Relaxed structures: I-42d AgInS2(101) on I-42d CuGaSe2(101)

1 cell of AgInS2(101) on 1 of CuGaSe2(101), with [010] along [010]; the film is strained by −2.3% and −4.8% in the plane and +4.7% along its normal. The learned potential PET-MAD placed the film on the substrate, for up to three pairs of terminations. DFT then relaxed up to 6 Å on each side of the interface, with the rest of the substrate held and the rest of the film rigid, and the same atoms of each slab alone.

The interface (10 Ag, 10 Cu, 10 Ga, 10 In, 20 S and 20 Se atoms), relaxed in r2SCAN+rVV10:
80
Lattice="5.5943 0 0 2.7971 6.1885 0 0 0 64.8" pbc="T T F"
Se 4.212 5.305 6.881
Se 6.908 2.914 7.892
Ga 2.404 0.838 8.069
Ga 2.785 4.657 8.666
Se 4.281 0.423 9.445
Cu 5.707 2.336 9.886
Se 4.198 4.105 10.582
Cu 5.562 5.978 11.198
Se 1.393 1.666 11.817
Ga 2.797 3.527 12.458
Se 6.971 5.39 13.081
Ga 5.594 1.065 13.705
Se 4.196 2.938 14.348
Cu 5.594 4.791 14.953
Se 1.42 0.466 15.576
Cu 2.797 2.329 16.2
Se 6.993 4.183 16.805
Ga 2.797 6.055 17.448
Se 4.174 1.73 18.072
Ga 5.594 3.593 18.695
Se 4.196 5.466 19.338
Cu 2.797 1.131 19.943
Se 1.42 2.994 20.567
Cu 2.797 4.858 21.191
Se 4.196 0.523 21.795
Ga 5.594 2.396 22.438
Se 4.174 4.259 23.062
Ga 5.594 6.122 23.686
Se 1.399 1.806 24.329
Cu 2.797 3.66 24.933
Se 7.014 5.523 25.557
Cu 5.604 1.188 26.187
Se 4.205 3.051 26.761
Ga 5.605 4.916 27.431
Se 1.382 0.581 28.059
Ga 2.806 2.457 28.643
Se 6.991 4.316 29.329
Cu 2.859 6.117 29.963
Se 4.288 1.863 30.455
Cu 5.539 3.793 31.205
S 4.112 5.479 31.739
In 2.683 1.255 32.377
S 6.8 3.143 32.989
In 2.689 4.973 33.731
S 4.059 0.692 34.344
Ag 5.6 2.548 35.129
S 4.022 4.469 35.747
Ag 2.715 0.226 36.403
S 1.262 2.122 37.24
In 2.689 4.046 37.775
S 6.854 5.91 38.493
In 5.487 1.585 39.211
S 4.032 3.479 39.765
Ag 5.557 5.33 40.575
S 1.22 1.053 41.218
Ag 2.76 2.965 41.86
S 6.829 4.814 42.671
In 5.486 0.519 43.225
S 4.057 2.383 43.942
In 5.487 4.247 44.661
S 4.032 6.141 45.214
Ag 2.76 1.803 46.025
S 6.814 3.714 46.667
Ag 2.76 5.626 47.31
S 4.032 1.287 48.12
In 5.486 3.181 48.674
S 4.057 5.045 49.392
In 2.69 0.72 50.11
S 1.235 2.614 50.664
Ag 2.76 4.465 51.474
S 4.017 0.188 52.117
Ag 5.557 2.1 52.759
S 4.013 3.955 53.598
In 5.455 5.862 54.097
S 1.296 1.6 54.828
In 2.751 3.42 55.683
S 6.97 5.486 56.026
Ag 5.186 1.585 56.602
Ag 5.302 4.372 57.261
S 3.588 2.903 57.92

The strained slab of I-42d AgInS2(101) alone (10 Ag, 10 In and 20 S atoms), relaxed in r2SCAN+rVV10:
40
Lattice="5.5943 0 0 2.7971 6.1885 0 0 0 40.32" pbc="T T F"
S 4.207 5.526 7.133
S 6.763 3.247 8.072
In 2.339 1.162 8.322
In 2.681 4.957 8.935
S 4.256 0.792 9.743
Ag 5.823 2.772 10.344
S 4.003 4.468 11.004
Ag 2.704 0.203 11.625
S 1.287 2.123 12.509
In 2.692 4.065 13.042
S 6.857 5.929 13.76
In 5.49 1.604 14.479
S 4.035 3.499 15.032
Ag 5.56 5.349 15.842
S 1.223 1.072 16.485
Ag 2.763 2.984 17.127
S 6.832 4.833 17.938
In 5.489 0.538 18.492
S 4.06 2.402 19.209
In 5.49 4.266 19.928
S 4.035 6.16 20.481
Ag 2.763 1.822 21.292
S 6.817 3.733 21.935
Ag 2.763 5.646 22.577
S 4.035 1.306 23.387
In 5.489 3.2 23.941
S 4.06 5.064 24.659
In 2.693 0.739 25.378
S 1.238 2.633 25.931
Ag 2.763 4.484 26.741
S 4.02 0.207 27.384
Ag 5.56 2.119 28.026
S 4.016 3.974 28.865
In 5.457 5.881 29.364
S 1.298 1.619 30.095
In 2.754 3.439 30.95
S 6.973 5.505 31.293
Ag 5.189 1.604 31.869
Ag 5.305 4.391 32.528
S 3.591 2.922 33.187

The interface (10 Ag, 10 Cu, 10 Ga, 10 In, 20 S and 20 Se atoms), relaxed in r2SCAN+rVV10:
80
Lattice="5.5943 0 0 2.7971 6.1885 0 0 0 64.8" pbc="T T F"
Se 3.815 1.667 6.848
Cu 5.514 0.382 7.539
Cu 5.272 2.949 8.134
Se 4.3 5.226 8.431
Ga 2.882 1.01 8.94
Se 1.42 2.841 9.685
Ga 2.802 4.752 10.281
Se 4.192 0.419 10.92
Cu 5.589 2.265 11.523
Se 4.217 4.126 12.147
Cu 5.594 5.989 12.771
Se 1.399 1.654 13.375
Ga 2.797 3.527 14.018
Se 6.971 5.39 14.642
Ga 5.594 1.065 15.266
Se 4.196 2.938 15.909
Cu 5.594 4.791 16.513
Se 1.42 0.466 17.137
Cu 2.797 2.329 17.761
Se 6.993 4.183 18.365
Ga 2.797 6.055 19.008
Se 4.174 1.73 19.632
Ga 5.594 3.593 20.256
Se 4.196 5.466 20.899
Cu 2.797 1.131 21.504
Se 1.42 2.994 22.127
Cu 2.797 4.858 22.751
Se 4.196 0.523 23.356
Ga 5.594 2.396 23.999
Se 4.174 4.259 24.622
Ga 5.594 6.122 25.246
Se 1.4 1.806 25.887
Cu 2.808 3.647 26.494
Se 7.03 5.518 27.104
Cu 5.596 1.198 27.734
Se 4.199 3.042 28.353
Ga 5.593 4.924 28.954
Se 1.427 0.621 29.577
Ga 2.801 2.48 30.251
Se 6.963 4.313 30.82
Ag 5.569 0.166 31.711
S 3.971 2.042 32.173
Ag 5.573 3.842 32.971
S 4.1 5.766 33.733
In 2.681 1.545 34.222
S 6.879 3.381 35.069
In 2.717 5.274 35.706
S 4.075 1.011 36.194
Ag 5.477 2.859 37.152
S 4.099 4.908 37.718
Ag 2.841 0.632 38.36
S 1.316 2.481 39.171
In 2.771 4.375 39.725
S 4.139 0.05 40.442
In 5.569 1.913 41.161
S 4.114 3.808 41.714
Ag 5.639 5.658 42.525
S 1.301 1.381 43.167
Ag 2.841 3.293 43.809
S 6.91 5.143 44.62
In 5.568 0.848 45.174
S 4.139 2.712 45.892
In 5.569 4.575 46.61
S 1.317 0.281 47.163
Ag 2.841 2.131 47.974
S 6.896 4.043 48.617
Ag 2.841 5.955 49.259
S 4.113 1.616 50.069
In 5.568 3.51 50.624
S 4.139 5.374 51.341
In 2.772 1.048 52.06
S 6.911 2.943 52.613
Ag 2.759 4.87 53.438
S 4.07 0.612 54.097
Ag 5.863 2.321 54.794
S 4.296 4.304 55.347
In 2.735 0.125 56.158
In 2.388 3.925 56.777
S 1.233 1.833 57.046
S 7.051 5.747 57.967

The strained slab of I-42d AgInS2(101) alone (10 Ag, 10 In and 20 S atoms), relaxed in r2SCAN+rVV10:
40
Lattice="5.5943 0 0 2.7971 6.1885 0 0 0 40.32" pbc="T T F"
S 3.662 2.181 7.138
Ag 5.35 0.674 7.772
Ag 5.282 3.443 8.495
S 4.238 5.741 8.98
In 2.793 1.626 9.351
S 6.958 3.419 10.296
In 2.753 5.354 10.935
S 4.09 1.068 11.412
Ag 5.518 2.901 12.365
S 4.127 4.944 12.933
Ag 2.869 0.668 13.575
S 1.344 2.517 14.386
In 2.799 4.411 14.94
S 4.167 0.086 15.657
In 5.597 1.949 16.376
S 4.142 3.844 16.929
Ag 5.667 5.694 17.74
S 1.33 1.417 18.383
Ag 2.869 3.329 19.025
S 6.939 5.179 19.835
In 5.596 0.884 20.389
S 4.167 2.748 21.107
In 5.597 4.611 21.825
S 1.345 0.317 22.379
Ag 2.87 2.167 23.189
S 6.924 4.079 23.832
Ag 2.869 5.991 24.474
S 4.141 1.652 25.285
In 5.596 3.545 25.839
S 4.167 5.41 26.556
In 2.8 1.084 27.275
S 6.939 2.979 27.828
Ag 2.787 4.906 28.653
S 4.098 0.648 29.313
Ag 5.891 2.357 30.009
S 4.324 4.34 30.562
In 2.763 0.161 31.374
In 2.416 3.961 31.992
S 1.261 1.868 32.261
S 7.079 5.783 33.182

The interface (10 Ag, 10 Cu, 10 Ga, 10 In, 20 S and 20 Se atoms), relaxed in r2SCAN+rVV10:
80
Lattice="5.5943 0 0 2.7971 6.1885 0 0 0 64.8" pbc="T T F"
Se 3.815 1.667 6.77
Cu 5.514 0.382 7.461
Cu 5.272 2.949 8.056
Se 4.3 5.226 8.353
Ga 2.882 1.01 8.862
Se 1.42 2.841 9.607
Ga 2.802 4.752 10.203
Se 4.192 0.419 10.842
Cu 5.589 2.265 11.445
Se 4.217 4.126 12.069
Cu 5.594 5.989 12.693
Se 1.399 1.654 13.297
Ga 2.797 3.527 13.94
Se 6.971 5.39 14.564
Ga 5.594 1.065 15.188
Se 4.196 2.938 15.831
Cu 5.594 4.791 16.435
Se 1.42 0.466 17.059
Cu 2.797 2.329 17.683
Se 6.993 4.183 18.287
Ga 2.797 6.055 18.93
Se 4.174 1.73 19.554
Ga 5.594 3.593 20.178
Se 4.196 5.466 20.821
Cu 2.797 1.131 21.426
Se 1.42 2.994 22.049
Cu 2.797 4.858 22.673
Se 4.196 0.523 23.278
Ga 5.594 2.396 23.921
Se 4.174 4.259 24.544
Ga 5.594 6.122 25.168
Se 1.4 1.803 25.804
Cu 2.796 3.652 26.424
Se 7.019 5.522 27.025
Cu 5.669 1.155 27.691
Se 4.214 3.011 28.247
Ga 5.554 4.939 28.863
Se 1.34 0.533 29.606
Ga 2.781 2.371 30.093
Se 7.123 4.399 30.664
S 4.1 1.757 31.903
In 5.459 3.741 32.576
S 3.961 5.601 33.045
In 2.6 1.19 33.882
S 6.831 3.131 34.509
Ag 2.885 4.982 35.195
S 3.992 0.655 35.84
Ag 5.43 2.605 36.533
S 4.023 4.535 37.352
In 2.655 0.271 37.885
S 1.226 2.135 38.602
In 2.656 3.998 39.321
S 6.796 5.893 39.874
Ag 5.523 1.555 40.685
S 3.983 3.466 41.328
Ag 5.523 5.378 41.97
S 1.201 1.039 42.78
In 2.655 2.933 43.334
S 6.821 4.797 44.052
In 5.453 0.471 44.771
S 3.998 2.366 45.324
Ag 5.523 4.216 46.135
S 3.983 6.128 46.777
Ag 2.726 1.851 47.419
S 6.795 3.701 48.23
In 2.655 5.594 48.784
S 4.023 1.27 49.501
In 5.453 3.133 50.22
S 3.998 5.028 50.773
Ag 2.726 0.69 51.584
S 1.186 2.601 52.227
Ag 2.726 4.513 52.869
S 3.979 0.18 53.707
In 5.421 2.087 54.206
S 4.059 4.013 54.938
In 5.514 5.834 55.793
S 1.342 1.711 56.136
Ag 2.355 3.998 56.712
Ag 5.269 0.597 57.371
S 6.351 5.316 58.03
